Relaxed point defects in TiSn7O16 (Immm)

Each is one defect in a periodic cell, named by the atoms that it adds and removes. Nearby atoms may have rearranged, and its site needn't be the most stable one. Unless it was free, the lattice is the bulk crystal's, which may come from another functional.

Sn in place of one O atom (O63Sn29Ti4, charge +6), loosely relaxed in r2SCAN:
96
Lattice="-6.7075 6.7003 0 6.7075 6.7003 0 0 0 -12.691" pbc="T T T"
O 0.023 2.075 -12.651
O 3.247 5.346 -12.663
O -3.453 7.962 -12.604
O 0.035 11.473 -12.608
Sn -0.124 3.622 -11.319
O 5.271 6.86 -11.336
Sn -3.21 6.561 -11.154
O -1.227 6.601 -11.193
O 1.229 6.624 -11.159
Sn 3.219 6.779 -11.189
Sn 0.047 9.947 -11.17
O -2.031 10.049 -11.15
O -2.081 3.326 -11.091
O 2.054 10.006 -11.097
O 1.952 3.161 -10.882
O -5.639 6.918 -10.817
Sn 6.045 6.252 -9.662
Sn -0.002 6.7 -9.553
Sn 1.542 1.61 -9.473
O -0.073 4.553 -9.545
O -3.384 5.393 -9.511
O 3.738 5.507 -9.53
O -3.207 7.992 -9.508
O 3.298 7.991 -9.527
O -0.075 8.711 -9.506
Sn 3.303 10.028 -9.483
Sn -3.049 10.213 -9.457
O 0.003 11.17 -9.517
O 1.902 3.157 -8.196
O -5.416 6.854 -8.085
O 1.289 6.603 -7.966
O -2.106 3.343 -7.888
O -1.241 6.542 -7.919
Sn 3.294 6.777 -7.869
O 5.386 6.942 -7.948
Sn 0.06 9.973 -7.866
Sn -0.16 3.653 -7.756
Sn -3.242 6.554 -7.827
O 2.086 10.018 -7.848
O -2.043 10.054 -7.777
Sn 0.019 0.073 -6.363
O 0.042 2.133 -6.414
O 3.313 5.31 -6.405
O -3.353 8.037 -6.399
O 0.031 11.417 -6.401
O -3.412 5.311 -6.293
Sn 0.038 6.766 -6.286
O 3.306 8.044 -6.31
O -0.005 8.76 -6.295
Ti 3.311 10.004 -6.259
O 0.113 4.758 -6.195
Ti -3.266 10.018 -6.182
O -2.059 3.343 -4.864
O 2.104 3.308 -4.817
Sn -3.37 6.705 -4.753
O -1.333 6.727 -4.764
Sn 3.348 6.666 -4.76
O 5.391 6.719 -4.814
O -5.409 6.769 -4.781
O 2.08 10.049 -4.817
O -2.053 10.061 -4.821
Sn 0.033 10.118 -4.753
Sn 0.023 3.342 -4.728
O 1.317 6.753 -4.712
O -0.033 2.04 -3.179
Sn -3.324 3.336 -3.19
O 0.004 4.676 -3.182
O -3.379 5.393 -3.169
O 3.378 5.359 -3.174
Sn -0.049 6.74 -3.167
Sn 6.677 6.725 -3.202
O -3.349 8.003 -3.158
O 3.4 7.986 -3.173
O -0.049 8.799 -3.177
Sn -3.347 10.028 -3.151
O -0.037 11.411 -3.178
O 2.037 3.294 -1.579
O -2.045 3.365 -1.573
Sn -0.004 3.351 -1.629
Sn -3.405 6.696 -1.586
O 1.25 6.736 -1.556
Sn 3.307 6.663 -1.605
O -2.044 10.057 -1.552
Sn -0.004 10.119 -1.586
O 2.024 10.075 -1.629
O -1.329 6.736 -1.492
O 5.401 6.717 -1.503
O -5.477 6.754 -1.53
O 0.052 4.791 -0.161
Ti 0.002 6.78 -0.132
Ti 6.641 6.758 -0.139
O 3.249 8.009 -0.076
O -3.476 5.357 -0.012
O 0.003 8.712 -0.049
Sn -3.376 10.007 -0.013
Sn 3.304 10.019 -0.044

Sn in place of one O atom (O63Sn29Ti4, charge +3, atomic moments summing to 0.8 μB), loosely relaxed in r2SCAN:
96
Lattice="-6.7075 6.7003 0 6.7075 6.7003 0 0 0 -12.691" pbc="T T T"
O 0.023 1.951 -12.682
O 0.012 4.644 -12.688
O 3.448 5.449 -12.68
O 0.021 11.399 -12.589
O -1.112 6.65 -11.165
O 1.329 6.661 -11.185
O 5.45 6.743 -11.189
O -2.053 3.29 -11.089
Sn 0.002 3.321 -11.107
O 2.07 3.346 -11.095
Sn -4.745 5.645 -11.137
Sn 3.349 6.749 -11.107
Sn -2.792 7.616 -11.099
O -2.135 9.701 -11.091
Sn -0.066 9.91 -11.115
O 2.039 10.227 -11.096
O -0.06 11.298 -9.57
O 0.032 2.014 -9.521
O 0.028 4.596 -9.513
O -3.425 5.353 -9.519
O 3.434 5.446 -9.531
Sn 0.109 6.624 -9.51
Sn 6.562 6.695 -9.467
O 3.332 8.003 -9.504
O 0.014 8.685 -9.509
Sn -3.276 3.313 -9.409
Sn 3.266 3.47 -9.373
O -3.429 8.136 -9.29
O -5.441 6.625 -7.954
O -1.31 6.646 -7.99
Sn -0.006 3.324 -7.881
Sn -3.371 6.649 -7.881
O 1.316 6.653 -7.903
Sn 3.329 6.709 -7.861
O 5.352 6.702 -7.89
Sn -0.003 10.018 -7.903
O 2.071 10.027 -7.857
O -2.049 3.323 -7.816
O 2.034 3.426 -7.782
O -2.075 10.096 -7.841
O -3.366 8.042 -6.353
O 0.013 2 -6.333
O -0.037 4.644 -6.323
O -3.363 5.329 -6.327
O 3.358 5.346 -6.325
Sn -0.041 6.67 -6.336
O 3.331 8.053 -6.324
O -0.022 8.703 -6.348
Ti -3.347 10.044 -6.303
Ti 3.329 10.037 -6.302
O -0.002 11.332 -6.336
Sn -0.007 13.363 -6.325
O -2.084 3.324 -4.828
Sn -0.003 3.323 -4.767
O 2.076 3.341 -4.826
O -5.392 6.675 -4.763
Sn -3.365 6.71 -4.78
Sn 3.329 6.69 -4.772
O -2.067 10.029 -4.825
Sn -0.006 10.011 -4.764
O 2.056 10.031 -4.833
O -1.34 6.704 -4.746
O 1.276 6.692 -4.743
O 5.391 6.685 -4.74
O 0.028 2.01 -3.165
O -0.04 4.641 -3.182
O -3.386 5.381 -3.18
O 3.345 5.392 -3.176
Sn -0.047 6.68 -3.166
O -3.382 7.995 -3.16
O 3.32 8.004 -3.177
Sn -3.334 10.043 -3.216
Sn 3.338 10.041 -3.219
O 0.019 11.333 -3.163
Sn 0.03 13.369 -3.197
O -0.024 8.723 -3.147
O -2.02 3.323 -1.63
Sn 0.008 3.334 -1.607
O 2.024 3.45 -1.647
Sn -3.393 6.66 -1.608
Sn 3.28 6.703 -1.624
O 5.356 6.707 -1.599
Sn 0.016 10.039 -1.568
O 2.06 10.027 -1.578
O -2.033 10.133 -1.588
O -5.499 6.646 -1.461
O -1.3 6.643 -1.466
O 1.259 6.659 -1.527
Ti 6.45 6.75 -0.165
O -3.422 8.145 -0.221
Sn -3.268 3.3 -0.053
Sn 3.283 3.478 -0.081
Ti 0.052 6.605 -0.064
O -3.421 5.346 -0.008
O 3.356 8.002 -0.02
O -0.007 8.665 -0.011

Sn in place of one O atom (O63Sn29Ti4, charge +1, atomic moments summing to 0.9 μB), loosely relaxed in r2SCAN:
96
Lattice="-6.7075 6.7003 0 6.7075 6.7003 0 0 0 -12.691" pbc="T T T"
O 0.036 1.972 -12.664
O 0 4.65 -12.686
O 3.427 5.447 -12.681
O -0.059 11.352 -12.605
Sn -4.685 5.793 -11.165
O 1.329 6.643 -11.18
O -1.095 6.693 -11.178
O -2.071 3.302 -11.085
Sn -0.005 3.318 -11.107
O 2.075 3.329 -11.092
Sn 3.332 6.751 -11.099
O 5.355 6.753 -11.118
Sn -2.832 7.612 -11.116
O -2.136 9.709 -11.091
Sn -0.06 9.919 -11.109
O 2.029 10.283 -11.097
O 0.03 2.019 -9.512
O 0.015 4.598 -9.512
O -3.46 5.332 -9.459
O 3.381 5.442 -9.507
Sn 0.111 6.623 -9.513
Sn 6.608 6.66 -9.498
O 3.275 8.018 -9.488
O 0.035 8.673 -9.505
O -0.163 11.245 -9.527
Sn -3.307 3.322 -9.412
Sn 3.275 3.468 -9.366
O -3.314 8.171 -9.225
O -1.297 6.63 -7.977
Sn -0.012 3.312 -7.887
O -5.426 6.645 -7.914
Sn -3.364 6.657 -7.879
O 1.322 6.65 -7.894
Sn 3.345 6.715 -7.863
O 5.373 6.705 -7.909
Sn -0.014 10.005 -7.894
O -2.061 3.315 -7.818
O 2.027 3.426 -7.776
O 2.058 10.011 -7.829
O -2.084 10.114 -7.796
O 0.003 2.003 -6.327
O -0.043 4.635 -6.325
O -3.347 5.324 -6.325
O 3.358 5.352 -6.326
Sn -0.032 6.659 -6.334
O -3.35 8.042 -6.339
O 3.345 8.05 -6.321
O -0.031 8.694 -6.339
Ti -3.346 10.042 -6.307
Ti 3.331 10.039 -6.31
O 0.001 11.326 -6.33
Sn -0.005 13.363 -6.323
O -2.086 3.321 -4.83
Sn -0.008 3.324 -4.762
O 2.067 3.349 -4.828
O -5.39 6.672 -4.761
Sn -3.359 6.703 -4.782
Sn 3.338 6.688 -4.773
O -2.072 10.04 -4.829
Sn -0.009 10.007 -4.76
O 2.056 10.019 -4.838
O -1.326 6.687 -4.744
O 1.283 6.687 -4.747
O 5.395 6.681 -4.745
O 0.026 2.023 -3.179
O -0.042 4.636 -3.174
O -3.358 5.375 -3.197
O 3.329 5.394 -3.19
Sn -0.026 6.669 -3.155
O -3.356 8 -3.19
O 3.32 8.004 -3.192
O -0.035 8.71 -3.15
Sn -3.348 10.045 -3.222
Sn 3.335 10.038 -3.22
O 0.035 11.313 -3.182
Sn 0.026 13.365 -3.178
O 2.015 3.458 -1.652
O -2.029 3.296 -1.633
Sn -0.001 3.313 -1.593
Sn -3.411 6.67 -1.625
Sn 3.333 6.707 -1.623
O 5.384 6.693 -1.626
Sn -0.002 10.04 -1.57
O 2.043 9.997 -1.601
O -2.038 10.188 -1.627
O -1.288 6.629 -1.483
O -5.467 6.658 -1.536
O 1.289 6.66 -1.528
O -3.283 8.193 -0.315
Sn -3.293 3.297 -0.056
Sn 3.292 3.483 -0.091
O -3.432 5.308 -0.088
Ti 0.041 6.613 -0.07
Ti 6.481 6.713 -0.072
O 3.329 8.008 -0.019
O 0.007 8.658 -0.012

Sn in place of one O atom (O63Sn29Ti4, charge +5, atomic moments summing to 0.7 μB), loosely relaxed in r2SCAN:
96
Lattice="-6.7075 6.7003 0 6.7075 6.7003 0 0 0 -12.691" pbc="T T T"
O 0.043 2.063 -12.654
O 3.261 5.357 -12.667
O -3.452 7.971 -12.626
O 0.042 11.459 -12.62
Sn -0.108 3.58 -11.281
O 5.291 6.845 -11.331
O 1.223 6.642 -11.16
O -1.272 6.652 -11.196
Sn 3.224 6.771 -11.18
Sn 0.048 9.946 -11.17
O -2.077 3.319 -11.093
Sn -3.28 6.584 -11.14
O -2.017 10.042 -11.145
O 2.057 10.014 -11.092
O 2 3.231 -10.917
O -5.557 6.842 -10.882
Sn 6.09 6.279 -9.651
Sn -0.033 6.703 -9.558
Sn 1.395 1.651 -9.479
O -0.075 4.598 -9.543
O -3.352 5.385 -9.508
O 3.734 5.501 -9.535
O -3.318 8.01 -9.512
O 3.312 7.991 -9.524
O -0.059 8.715 -9.508
Sn 3.318 10.03 -9.48
Sn -3.071 10.196 -9.462
O -0.003 11.174 -9.514
O 1.975 3.211 -8.144
O -5.409 6.825 -8.069
O 1.279 6.616 -7.972
O -2.095 3.344 -7.878
O -1.271 6.608 -7.921
Sn 3.29 6.761 -7.875
O 5.379 6.888 -7.923
Sn 0.058 9.968 -7.866
Sn -0.124 3.601 -7.794
Sn -3.279 6.58 -7.848
O -2.033 10.044 -7.785
O 2.088 10.022 -7.85
Sn 0.028 0.057 -6.361
O 0.05 2.116 -6.402
O 3.309 5.313 -6.399
O -3.365 8.037 -6.385
O 0.034 11.404 -6.391
O -3.401 5.322 -6.302
Sn 0.025 6.753 -6.299
O 3.31 8.047 -6.319
O 0.007 8.751 -6.292
Ti 3.321 10.015 -6.27
O 0.073 4.74 -6.229
Ti -3.286 10.015 -6.215
O -2.06 3.341 -4.859
O 2.098 3.322 -4.821
Sn -3.365 6.703 -4.751
O -1.327 6.725 -4.76
Sn 3.35 6.669 -4.769
O 5.396 6.717 -4.808
O -5.407 6.755 -4.77
O -2.063 10.059 -4.838
Sn 0.027 10.108 -4.753
O 2.081 10.053 -4.819
Sn 0.019 3.344 -4.734
O 1.314 6.736 -4.722
O -0.027 2.045 -3.176
Sn -3.327 3.335 -3.191
O 0 4.674 -3.181
O -3.369 5.391 -3.168
O 3.383 5.368 -3.175
Sn -0.037 6.738 -3.163
Sn 6.675 6.724 -3.19
O -3.35 8.007 -3.162
O 3.392 7.985 -3.174
O -0.042 8.793 -3.176
Sn -3.347 10.033 -3.161
O -0.04 11.405 -3.178
O 2.039 3.316 -1.583
O -2.045 3.355 -1.575
Sn -0.003 3.355 -1.616
Sn -3.394 6.699 -1.587
Sn 3.315 6.668 -1.598
O -2.05 10.057 -1.554
Sn -0.006 10.113 -1.584
O 2.028 10.072 -1.627
O -5.468 6.743 -1.531
O -1.322 6.733 -1.5
O 1.249 6.722 -1.542
O 5.41 6.718 -1.493
Ti -0.037 0.049 -0.119
O 0.023 4.776 -0.124
Ti -0.014 6.769 -0.107
O 3.259 8.012 -0.064
O 0.01 8.708 -0.051
O -3.456 5.362 -0.014
Sn -3.38 10.015 0
Sn 3.31 10.026 -0.038
